Relaxed surfaces of Ag2Ti2VPO10 (C2)

Miller indices refer to the conventional cell with roughly a = 6.7 Å, b = 8.8 Å, c = 7.1 Å, beta = 114.3°. A slab's termination, or an adsorbate's site, needn't be the most stable one. Unless it was free, the lattice is the bulk crystal's, which may come from another functional.

A (100) slab (8 Ag, 40 O, 4 P, 8 Ti and 4 V atoms), relaxed in r2SCAN+rVV10 with the first 28 atoms held:
64
Lattice="7.1242 0 0 0 8.7445 0 0 0 26.3757" pbc="T T F"
O 6.973 6.166 11.034
O 3.31 2.487 11.096
Ti 3.937 4.346 11.613
Ag 5.741 1.508 11.656
P 2.179 1.589 11.656
O 5.741 3.825 11.656
Ti 0.422 4.346 11.699
O 2.179 4.942 11.656
Ag 2.179 7.235 11.656
V 5.741 7.171 11.656
O 1.049 2.487 12.216
O 4.51 6.166 12.278
O 2.742 0.676 12.767
O 6.384 8.16 12.899
O 3.716 3.787 13.477
O 0.233 5.048 13.609
O 5.59 1.794 14.098
O 1.927 6.859 14.16
O 0.796 0.57 14.72
V 4.359 2.798 14.72
Ag 0.796 2.863 14.72
Ag 4.359 5.88 14.72
P 0.796 5.961 14.72
O 4.359 8.197 14.72
Ti 2.554 8.719 14.676
Ti 6.163 8.719 14.763
O 3.127 1.794 15.341
O 6.79 6.859 15.28
O 6.756 3.937 7.315
O 2.983 5 7.626
O 1.338 1.806 7.974
Ag 0.333 5.911 8.05
O 4.754 6.812 8.108
O 3.567 0.431 8.154
Ag 3.671 2.904 8.156
O 0.064 8.203 8.267
V 0.016 2.856 8.474
P 3.556 5.956 8.637
Ti 5.386 8.571 8.615
Ti 1.862 0.147 8.69
O 5.792 1.749 8.737
O 2.446 6.97 9.107
O 4.121 5.153 9.842
O 0.521 3.705 9.888
O 5.136 8.271 10.411
O 1.639 0.668 10.525
O 1.336 5.041 15.851
O 4.964 3.899 15.965
O 5.979 0.781 16.533
O 2.455 8.077 16.488
O 0.529 2.598 17.269
O 4.308 6.121 17.639
P 6.544 1.584 17.739
Ti 1.114 4.519 17.685
Ti 4.714 4.199 17.76
V 2.96 7.228 17.902
O 2.911 3.831 18.109
O 6.532 4.804 18.221
Ag 6.429 7.277 18.219
Ag 2.643 1.539 18.326
O 5.346 2.439 18.268
O 1.638 6.178 18.402
O 7.117 0.628 18.75
O 3.344 8.309 19.061

A (111) slab (8 Ag, 40 O, 4 P, 8 Ti and 4 V atoms), relaxed in r2SCAN+rVV10 with the first 27 atoms held:
64
Lattice="5.5148 0 0 -0.3685 10.0367 0 0 0 29.3181" pbc="T T F"
Ag 3.77 5.72 11.702
O 0.434 0.255 12.081
O 1.614 8.092 12.509
P 1.313 4.28 12.924
O 4.378 7.993 12.894
O 3.438 0.376 13.115
Ti 5.107 1.513 13.194
O 1.196 2.755 13.168
O 0.007 4.97 13.388
V 2.928 8.736 13.401
O 2.513 4.86 13.704
O 4.17 2.722 14.246
Ag 0.485 7.304 14.616
Ti 4.177 4.484 14.828
O 0.144 0.485 14.871
O 2.673 8.461 15.072
Ag 2.352 1.656 15.15
O 4.163 6.227 15.529
O 0.197 4.028 15.957
O 2.961 3.929 16.342
P 5.41 0.216 16.372
O 1.652 6.349 16.563
Ti 3.32 7.486 16.642
O 4.924 8.728 16.616
O 4.104 0.906 16.835
V 1.51 4.672 16.849
O 1.095 0.796 17.152
O 0.954 1.839 7.033
Ag 4.995 0.315 7.524
O 3.084 8.896 8.065
Ti 1.733 2.727 8.238
O 1.452 4.554 8.408
O 3.502 2.241 8.804
P 2.736 8.481 9.46
O 2.532 6.921 9.607
O 0.682 2.171 9.72
O 4.781 4.485 9.898
Ti 1.15 5.621 9.87
V 4.635 2.834 10.009
O 1.393 9.117 9.96
O 3.85 8.952 10.44
O 0.02 6.856 10.504
Ag 2.341 1.229 11.142
Ti 0.039 8.612 11.31
O 1.593 4.571 11.424
O 4.295 2.439 11.642
O 2.446 8.735 17.818
Ag 4.696 3.017 18
O 3.74 6.362 18.234
Ti 2.774 0.391 18.381
O 0.966 4.517 18.519
O 2.617 2.368 18.735
Ag 0.866 7.676 19.091
O 4.351 0.559 19.496
Ti 1.878 3.542 19.766
P 3.772 6.18 19.792
O 1.596 0.056 19.867
O 3.274 4.715 20.121
O 5.179 6.324 20.316
V 0.203 0.838 20.543
O 2.777 7.127 20.463
O 0.638 2.55 20.727
Ag 3.921 8.56 21.505
O 5.415 0.219 22.032

A (11-1) slab (6 Ag, 30 O, 3 P, 6 Ti and 3 V atoms), relaxed in r2SCAN+rVV10 with the first 21 atoms held:
48
Lattice="5.5148 0 0 2.3106 7.1552 0 0 0 29.7413" pbc="T T F"
Ti 3.689 3.507 11.803
Ag 6.449 5.43 12.186
O 4.531 2.099 12.718
O 2.021 3.127 12.877
O 4.241 4.849 13.241
O 2.686 6.854 13.359
O 5.192 7.13 13.549
P 3.992 6.223 13.9
Ti 4.546 0.957 14.211
V 1.878 2.955 14.569
O 6.08 1.924 14.952
O 3.329 2.269 15.15
O 1.624 4.493 15.28
O 3.875 6.052 15.435
O 6.849 7.081 15.755
Ag 4.95 3.744 16.273
Ti 2.271 5.746 16.639
Ag 2.721 0.513 17.023
O 3.113 4.337 17.555
O 6.117 5.366 17.713
O 2.823 7.088 18.077
Ag 1.463 2.008 7.81
O 3.195 0.927 7.92
O 5.274 3.025 8.25
O 4.073 5.112 8.555
O 6.614 5.122 8.811
P 5.316 4.308 9.038
V 3.315 0.898 9.569
Ti 2.716 5.924 9.569
O 4.935 0.355 9.964
O 4.365 7.07 10.185
O 3.074 2.456 10.388
O 5.204 4.049 10.582
O 2.741 5.033 11.034
Ag 0.842 1.628 11.391
O 4.477 1.941 18.323
O 1.505 2.211 18.422
P 5.819 1.3 18.761
Ti 3.083 3.282 19.155
V 5.921 5.251 19.393
O 4.65 4.234 19.784
O 1.897 4.611 20.009
O 5.534 6.806 20.007
O 5.77 1.066 20.291
O 3.107 2.417 20.807
Ti 4.06 0.907 21.124
Ag 2.082 5.59 21.987
O 4.328 0.246 22.678
